Relaxed surfaces of Ti6Sn7O26 (P21)

Miller indices refer to the conventional cell with roughly a = 4.7 Å, b = 4.7 Å, c = 40.1 Å, beta = 90.0°. A slab's termination, or an adsorbate's site, needn't be the most stable one. Unless it was free, the lattice is the bulk crystal's, which may come from another functional.

A (001) slab (52 O, 14 Sn and 12 Ti atoms), relaxed in r2SCAN:
78
Lattice="4.6922 0 0 0 4.6933 0 0 0 53.4688" pbc="T T F"
O 2.188 1.008 7.306
O 0.171 3.685 7.313
Ti 3.507 2.328 7.632
Ti 1.164 4.678 8.472
O 4.468 1.42 8.813
O 2.6 3.288 8.814
O 0.286 3.8 10.243
O 2.129 0.949 10.252
Ti 3.638 2.462 10.448
Ti 1.295 0.115 11.592
O 4.47 1.465 11.745
O 2.644 3.292 11.746
O 2.086 0.908 13.195
O 0.259 3.773 13.237
Ti 3.62 2.438 13.299
Ti 1.203 0.021 14.611
O 4.456 1.413 14.649
O 2.591 3.278 14.649
O 2.074 0.896 16.186
O 0.276 3.791 16.187
Sn 3.523 2.346 16.264
Sn 1.167 4.682 17.817
O 4.429 1.428 17.855
O 2.606 3.252 17.854
O 2.078 0.9 19.448
Sn 3.515 2.337 19.472
O 0.259 3.775 19.451
O 4.425 1.427 21.08
O 2.604 3.248 21.08
Sn 1.169 4.685 21.067
O 2.078 0.901 22.689
Sn 3.515 2.338 22.697
O 0.259 3.775 22.689
O 4.425 1.428 24.311
O 2.605 3.248 24.311
Sn 1.169 4.684 24.306
O 2.079 0.901 25.924
Sn 3.515 2.338 25.928
O 0.259 3.775 25.924
O 4.425 1.428 27.544
O 2.605 3.248 27.544
Sn 1.169 4.685 27.541
O 2.079 0.901 29.158
Sn 3.515 2.338 29.163
O 0.259 3.774 29.158
O 4.424 1.428 30.78
O 2.605 3.248 30.78
Sn 1.169 4.685 30.772
O 2.08 0.901 32.389
Sn 3.515 2.338 32.401
O 0.259 3.774 32.389
O 4.424 1.428 34.018
O 2.606 3.247 34.021
Sn 1.169 4.684 33.997
O 2.078 0.905 35.614
O 0.254 3.775 35.614
Sn 3.517 2.335 35.652
Sn 1.16 4.692 37.205
O 4.408 1.444 37.281
O 2.61 3.242 37.283
O 2.092 0.931 38.82
O 0.228 3.759 38.82
Ti 3.481 2.368 38.858
Ti 1.064 0.091 40.17
O 4.425 1.426 40.232
O 2.598 3.254 40.274
O 2.04 0.945 41.723
O 0.214 3.812 41.724
Ti 3.389 2.461 41.877
Ti 1.045 0.115 43.02
O 4.397 1.453 43.226
O 2.555 3.296 43.217
O 2.084 0.942 44.654
O 0.216 3.767 44.655
Ti 3.52 2.332 44.997
Ti 1.177 4.674 45.836
O 4.512 1.338 46.155
O 2.496 3.355 46.163
